Relaxed point defects in Mn5Al2B2 (Cmce)

Each is one defect in a periodic cell, named by the atoms that it adds and removes. Nearby atoms may have rearranged, and its site needn't be the most stable one. Unless it was free, the lattice is the bulk crystal's, which may come from another functional.

One Al vacancy (Al31B32Mn80, net moment 0.7 μB), relaxed in r2SCAN:
143
Lattice="0 11.037 0 0 -5.5185 -10.9658 -13.5729 0 0" pbc="T T T"
Mn -6.792 -2.76 -10.963
Al -3.62 -2.761 -10.959
Al -9.951 2.791 -10.947
B -0.014 -3.404 -10.352
B -6.788 -0.63 -10.331
B -13.571 2.133 -10.322
B -6.813 4.888 -10.327
Mn -8.272 -4.533 -9.963
Mn -5.351 -4.538 -9.972
Mn -12.125 -1.794 -9.978
Mn -1.443 -1.779 -9.974
Mn -8.237 0.978 -9.965
Mn -5.34 0.984 -9.972
Mn -1.453 3.732 -9.957
Mn -12.115 3.778 -9.968
Mn -12.134 -4.544 -9.244
Mn -1.463 -4.521 -9.214
Mn -8.234 -1.78 -9.221
Mn -5.341 -1.777 -9.22
Mn -12.127 0.978 -9.221
Mn -1.444 0.977 -9.219
Mn -8.222 3.722 -9.203
Mn -5.336 3.744 -9.228
B -6.777 -3.389 -8.851
B -13.567 -0.637 -8.857
B -6.781 2.125 -8.857
B -0.024 4.893 -8.871
Al -10.402 -2.814 -8.255
Al -9.965 5.462 -8.291
Mn -0.01 -2.761 -8.226
Al -3.172 -2.747 -8.22
Al -9.955 -0.016 -8.218
Mn -6.784 -0.001 -8.224
Al -3.619 0.002 -8.226
Al -10.4 2.746 -8.23
Mn -13.57 2.755 -8.22
Al -3.17 2.757 -8.225
Mn -6.79 5.518 -8.224
Al -3.622 5.52 -8.225
B -6.789 -2.13 -7.588
B -13.565 0.626 -7.592
B -6.781 3.387 -7.593
B -0.01 6.147 -7.592
Mn -12.119 -0.993 -7.226
Mn -1.443 -0.98 -7.23
Mn -8.23 1.777 -7.229
Mn -5.336 1.775 -7.225
Mn -12.135 4.537 -7.236
Mn -1.451 4.532 -7.222
Mn -8.235 7.285 -7.225
Mn -5.338 7.296 -7.225
Mn -8.232 -0.982 -6.475
Mn -5.337 -0.984 -6.483
Mn -12.121 1.772 -6.476
Mn -1.442 1.776 -6.484
Mn -8.23 4.534 -6.48
Mn -5.337 4.537 -6.486
Mn -12.139 7.295 -6.484
Mn -1.455 7.295 -6.481
B -0.008 -2.131 -6.118
B -6.784 0.631 -6.117
B -13.568 3.389 -6.117
B -6.781 6.147 -6.117
Al -9.965 -2.759 -5.483
Mn -6.784 -2.759 -5.483
Al -3.622 -2.759 -5.483
Al -10.402 -0.011 -5.452
Al -3.169 0.002 -5.486
Mn -0.002 -0.003 -5.481
Al -9.951 2.759 -5.483
Mn -6.783 2.759 -5.483
Al -3.615 2.759 -5.483
Al -10.402 5.529 -5.514
Al -3.169 5.516 -5.48
Mn -0.002 5.522 -5.484
B -6.781 -0.628 -4.849
B -13.568 2.129 -4.849
B -6.784 4.888 -4.849
B -0.008 7.649 -4.848
Mn -12.139 -1.776 -4.482
Mn -1.455 -1.776 -4.485
Mn -8.23 0.985 -4.485
Mn -5.337 0.982 -4.48
Mn -12.121 3.746 -4.49
Mn -1.442 3.743 -4.482
Mn -8.232 6.5 -4.491
Mn -5.337 6.502 -4.482
Mn -8.235 -1.767 -3.741
Mn -5.338 -1.777 -3.741
Mn -12.135 0.981 -3.73
Mn -1.451 0.986 -3.744
Mn -8.23 3.742 -3.736
Mn -5.336 3.744 -3.741
Mn -12.119 6.512 -3.74
Mn -1.443 6.498 -3.736
B -0.01 -0.629 -3.373
B -6.781 2.131 -3.372
B -13.565 4.892 -3.374
B -6.789 7.649 -3.378
Mn -6.79 0 -2.742
Al -3.622 -0.002 -2.741
Al -9.965 0.057 -2.675
Mn -13.57 2.763 -2.746
Al -10.4 2.772 -2.736
Al -3.17 2.761 -2.741
Al -9.955 5.535 -2.748
Mn -6.784 5.52 -2.742
Al -3.619 5.516 -2.74
Al -10.402 8.332 -2.711
Al -3.172 8.266 -2.746
Mn -0.01 8.28 -2.74
B -0.024 0.626 -2.095
B -6.781 3.393 -2.109
B -13.567 6.156 -2.109
B -6.777 8.908 -2.115
Mn -8.222 1.797 -1.762
Mn -1.463 10.039 -1.752
Mn -5.336 1.774 -1.738
Mn -12.127 4.54 -1.745
Mn -1.444 4.541 -1.746
Mn -8.234 7.299 -1.745
Mn -5.341 7.295 -1.745
Mn -12.134 10.063 -1.722
Mn -12.115 1.74 -0.997
Mn -1.453 1.787 -1.009
Mn -8.237 4.54 -1.001
Mn -5.34 4.534 -0.994
Mn -12.125 7.312 -0.988
Mn -1.443 7.297 -0.991
Mn -8.272 10.051 -1.003
Mn -5.351 10.057 -0.994
B -6.813 0.63 -0.639
B -13.571 3.385 -0.644
B -6.788 6.148 -0.635
B -0.014 8.922 -0.614
Al -3.165 0 0
Mn -0.073 0 0
Al -9.951 2.728 -0.019
Mn -13.571 5.518 0
Al -10.406 5.518 0
Al -3.166 5.518 0
Mn -6.792 8.278 -0.002
Al -3.62 8.279 -0.007
